Relaxed crystal structures

ScMoO2 (P63/mmc), relaxed in r2SCAN:
{"group": "P6_3/mmc", "cell": {"a": 3.099, "c": 25.521}, "sites": [["Sc", "4e", 0, 0, 0.1494], ["Mo", "4f", "1/3", "2/3", 0.0375], ["O", "4f", "1/3", "2/3", 0.181], ["O", "4f", "1/3", "2/3", 0.5942]]}

ScMoO2 (P-3), relaxed in r2SCAN:
{"group": "P-3", "cell": {"a": 5.217, "c": 12.127}, "sites": [["Sc", "2d", "1/3", "2/3", 0.0294], ["Sc", "2c", 0, 0, 0.1823], ["Sc", "2d", "2/3", "1/3", 0.2162], ["O", "6g", 0.3591, 0.3263, 0.0991], ["O", "6g", 0.3166, 0.0028, 0.3022], ["Mo", "6g", 0.3314, 0.3386, 0.4171]]}

ScMoO2 (P-1), relaxed in r2SCAN:
{"group": "P-1", "cell": {"a": 5.346, "b": 5.292, "c": 36.398, "alpha": 89.98, "beta": 88.23, "gamma": 120.04}, "sites": [["Sc", "2i", 0.3294, 0.6645, 0.0092], ["Sc", "2i", 0.9843, -0.0075, 0.0555], ["Sc", "2i", 0.644, 0.3202, 0.0742], ["Sc", "2i", 0.9603, -0.0212, 0.1363], ["Sc", "2i", 0.6132, 0.3057, 0.19], ["Sc", "2i", 0.931, -0.0374, 0.2514], ["Sc", "2i", 0.5906, 0.293, 0.2713], ["Sc", "2i", 0.24, 0.6121, 0.317], ["Sc", "2i", 0.9075, -0.0506, 0.3346], ["Mo", "2i", 0.2976, 0.6476, 0.127], ["Mo", "2i", 0.2763, 0.6361, 0.1993], ["Mo", "2i", 0.2739, 0.5239, 0.3978], ["Mo", "2i", 0.7567, 0.5114, 0.3967], ["Mo", "2i", 0.1857, 0.0037, 0.4266], ["Mo", "2i", 0.6942, 0.0205, 0.4303], ["Mo", "2i", 0.5899, 0.5067, 0.4644], ["Mo", "2i", 0.0889, 0.503, 0.4656], ["Mo", "1b", 0, 0, 0.5], ["Mo", "1f", 0.5, 0, 0.5], ["O", "2i", 0.3586, 0.3261, 0.0324], ["O", "2i", 0.6593, 0.0301, 0.0324], ["O", "2i", 0.9548, 0.6276, 0.0323], ["O", "2i", 0.2706, -0.0221, 0.0975], ["O", "2i", 0.9784, 0.293, 0.0975], ["O", "2i", 0.6646, 0.6848, 0.0976], ["O", "2i", 0.9719, 0.6418, 0.1631], ["O", "2i", 0.288, 0.3249, 0.1631], ["O", "2i", 0.6042, 0.9573, 0.1632], ["O", "2i", 0.9069, 0.3056, 0.2287], ["O", "2i", 0.5938, 0.5998, 0.2288], ["O", "2i", 0.3028, -0.0066, 0.2285], ["O", "2i", 0.6148, -0.0434, 0.2944], ["O", "2i", 0.9258, 0.6597, 0.2926], ["O", "2i", 0.2126, 0.2502, 0.2933], ["O", "2i", 0.5401, 0.5824, 0.3528], ["O", "2i", 0.154, 0.8351, 0.3676], ["O", "2i", 0.94, 0.3042, 0.3587]]}

ScMoO2 (P-1), relaxed in r2SCAN:
{"group": "P-1", "cell": {"a": 5.323, "b": 5.229, "c": 36.824, "alpha": 90.31, "beta": 87.9, "gamma": 119.69}, "sites": [["Sc", "2i", 0.3282, 0.6649, 0.0086], ["Sc", "2i", 0.983, 0.9947, 0.0564], ["Sc", "2i", 0.6402, 0.3212, 0.0735], ["Sc", "2i", 0.9515, 0.9809, 0.1384], ["Sc", "2i", 0.607, 0.3108, 0.1863], ["Sc", "2i", 0.9178, 0.9669, 0.2499], ["Sc", "2i", 0.5728, 0.2884, 0.2691], ["Sc", "2i", 0.2951, 0.6511, 0.1214], ["Sc", "2i", 0.2639, 0.6364, 0.2036], ["Mo", "2i", 0.2263, 0.6385, 0.3223], ["Mo", "2i", 0.9256, 0.9401, 0.3289], ["Mo", "2i", 0.2773, 0.5061, 0.3982], ["Mo", "2i", 0.7624, 0.5138, 0.3974], ["Mo", "2i", 0.19, 0.0033, 0.4273], ["Mo", "2i", 0.6925, 0.0142, 0.4312], ["Mo", "2i", 0.5941, 0.5066, 0.4647], ["Mo", "2i", 0.09, 0.5002, 0.4656], ["Mo", "1b", 0, 0, 0.5], ["Mo", "1f", 0.5, 0, 0.5], ["O", "2i", 0.357, 0.3284, 0.0325], ["O", "2i", 0.656, 0.0272, 0.0325], ["O", "2i", 0.9554, 0.6279, 0.0324], ["O", "2i", 0.2662, 0.9874, 0.0974], ["O", "2i", 0.9673, 0.2888, 0.0975], ["O", "2i", 0.6677, 0.6879, 0.0975], ["O", "2i", 0.9811, 0.6455, 0.1625], ["O", "2i", 0.2787, 0.3425, 0.1625], ["O", "2i", 0.5786, 0.9431, 0.1624], ["O", "2i", 0.8881, 0.3007, 0.2267], ["O", "2i", 0.5911, 0.6038, 0.2273], ["O", "2i", 0.2944, 1.0045, 0.2276], ["O", "2i", 0.6206, 0.9639, 0.2935], ["O", "2i", 0.9204, 0.6536, 0.2894], ["O", "2i", 0.2115, 0.2808, 0.2915], ["O", "2i", 0.5466, 0.591, 0.3524], ["O", "2i", 0.1528, 0.8611, 0.3691], ["O", "2i", 0.9456, 0.3002, 0.3583]]}

ScMoO2 (P-1), relaxed in r2SCAN:
{"group": "P-1", "cell": {"a": 5.376, "b": 5.3, "c": 39.899, "alpha": 88.63, "beta": 92.19, "gamma": 120.81}, "sites": [["Sc", "2i", 0.0185, 0.0041, 0.0527], ["Sc", "2i", 0.6898, 0.3332, 0.069], ["Sc", "2i", 0.3684, 0.6673, 0.1121], ["Sc", "2i", 0.0357, -0.0054, 0.1284], ["Sc", "2i", 0.7149, 0.3293, 0.1721], ["Sc", "2i", 0.3863, 0.6579, 0.1877], ["Sc", "2i", 0.0656, 0.9923, 0.2315], ["Sc", "2i", 0.7334, 0.3207, 0.2478], ["Sc", "2i", 0.4087, 0.6505, 0.2889], ["Sc", "2i", 0.0789, 0.9857, 0.3083], ["Mo", "2i", 0.3351, 0.6718, 0.004], ["Mo", "2i", 0.7712, 0.2919, 0.3569], ["Mo", "2i", 0.4666, 0.6909, 0.3622], ["Mo", "2i", 0.4873, 0.0049, 0.409], ["Mo", "2i", 0.98, 0.0032, 0.4043], ["Mo", "2i", 0.548, 0.5035, 0.4349], ["Mo", "2i", 0.0478, 0.5024, 0.4335], ["Mo", "2i", 0.1524, 0.0002, 0.4678], ["Mo", "2i", 0.66, 0.0007, 0.4687], ["Mo", "2i", 0.2476, 0.4959, 0.5002], ["O", "2i", 0.3763, 0.3345, 0.0304], ["O", "2i", 0.6801, 0.031, 0.0313], ["O", "2i", 0.9783, 0.6401, 0.0304], ["O", "2i", 0.3255, 0, 0.0905], ["O", "2i", 0.0268, 0.2996, 0.0905], ["O", "2i", 0.7268, 0.698, 0.0906], ["O", "2i", 0.0787, 0.6622, 0.1501], ["O", "2i", 0.377, 0.3624, 0.1501], ["O", "2i", 0.6774, 0.9635, 0.15], ["O", "2i", 0.023, 0.3265, 0.2099], ["O", "2i", 0.7231, 0.6243, 0.2097], ["O", "2i", 0.4248, 0.0235, 0.2099], ["O", "2i", 0.7788, 0.9898, 0.2694], ["O", "2i", 0.0729, 0.6914, 0.2693], ["O", "2i", 0.3723, 0.286, 0.2689], ["O", "2i", 0.7163, 0.6383, 0.3275], ["O", "2i", 0.4447, 0.9702, 0.3272], ["O", "2i", 0.1212, 0.366, 0.3277], ["O", "2i", 0.4194, 0.3049, 0.3822], ["O", "2i", 0.096, 0.6965, 0.382]]}

ScMoO2 (P-1), no spin, relaxed in r2SCAN:
{"group": "P-1", "cell": {"a": 5.272, "b": 5.286, "c": 12.745, "alpha": 99.95, "beta": 77.67, "gamma": 119.23}, "sites": [["Sc", "2i", 0.8242, 0.1759, 0.0273], ["Sc", "2i", 0.4285, 0.5253, 0.1651], ["Sc", "2i", 0.0753, 0.8828, 0.2168], ["Mo", "2i", 0.3605, 0.4879, 0.4057], ["Mo", "2i", 0.8549, 0.4713, 0.3979], ["Mo", "2i", 0.2458, 0.9747, 0.4789], ["O", "2i", 0.8221, 0.8543, 0.0973], ["O", "2i", 0.1367, 0.5577, 0.0928], ["O", "2i", 0.4231, 0.1476, 0.0958], ["O", "2i", 0.6926, 0.5409, 0.2739], ["O", "2i", 0.2825, 0.7881, 0.3176], ["O", "2i", 0.0912, 0.2588, 0.2817]]}

ScMoO2 (P-1), relaxed in r2SCAN:
{"group": "P-1", "cell": {"a": 5.115, "b": 5.556, "c": 21.88, "alpha": 96.56, "beta": 92.39, "gamma": 95.91}, "sites": [["Sc", "2i", 0.0375, 0.2572, 0.0317], ["Sc", "2i", 0.1926, 0.558, 0.7293], ["Sc", "2i", 0.21, 0.4701, 0.1692], ["Sc", "2i", 0.2405, 1.0013, 0.2442], ["Sc", "2i", 0.3425, 0.8836, 0.8623], ["Sc", "2i", 0.4104, 0.4036, 0.9301], ["Mo", "2i", 0.0001, 0.7398, 0.3978], ["Mo", "2i", 0.0018, 0.7655, 0.6016], ["Mo", "2i", 0.2503, 0.6243, 0.5005], ["Mo", "2i", 0.2505, 0.1247, 0.4996], ["Mo", "2i", 0.4919, 0.4863, 0.3972], ["Mo", "2i", 0.4939, 0.0187, 0.6031], ["O", "2i", 0.0309, 0.6846, 0.2301], ["O", "2i", 0.0293, 0.818, 0.7908], ["O", "2i", 0.1184, 0.5806, 0.8906], ["O", "2i", 0.1428, 0.4602, 0.3379], ["O", "2i", 0.1657, 0.9732, 0.3388], ["O", "2i", 0.1832, 0.0737, 0.9473], ["O", "2i", 0.2596, 0.5735, 0.0094], ["O", "2i", 0.342, 0.2944, 0.6637], ["O", "2i", 0.3449, 0.7861, 0.6625], ["O", "2i", 0.3665, 0.2781, 0.0935], ["O", "2i", 0.4506, 0.7897, 0.1532], ["O", "2i", 0.4869, 0.2939, 0.2157]]}

Sc2O3 (Ibam), no spin, relaxed in r2SCAN:
{"group": "Ibam", "cell": {"a": 5.121, "b": 8.997, "c": 5.276}, "sites": [["Sc", "8j", 0.1885, 0.1491, 0], ["O", "4a", 0, 0, 0.25], ["O", "8g", 0, 0.2998, 0.25]]}
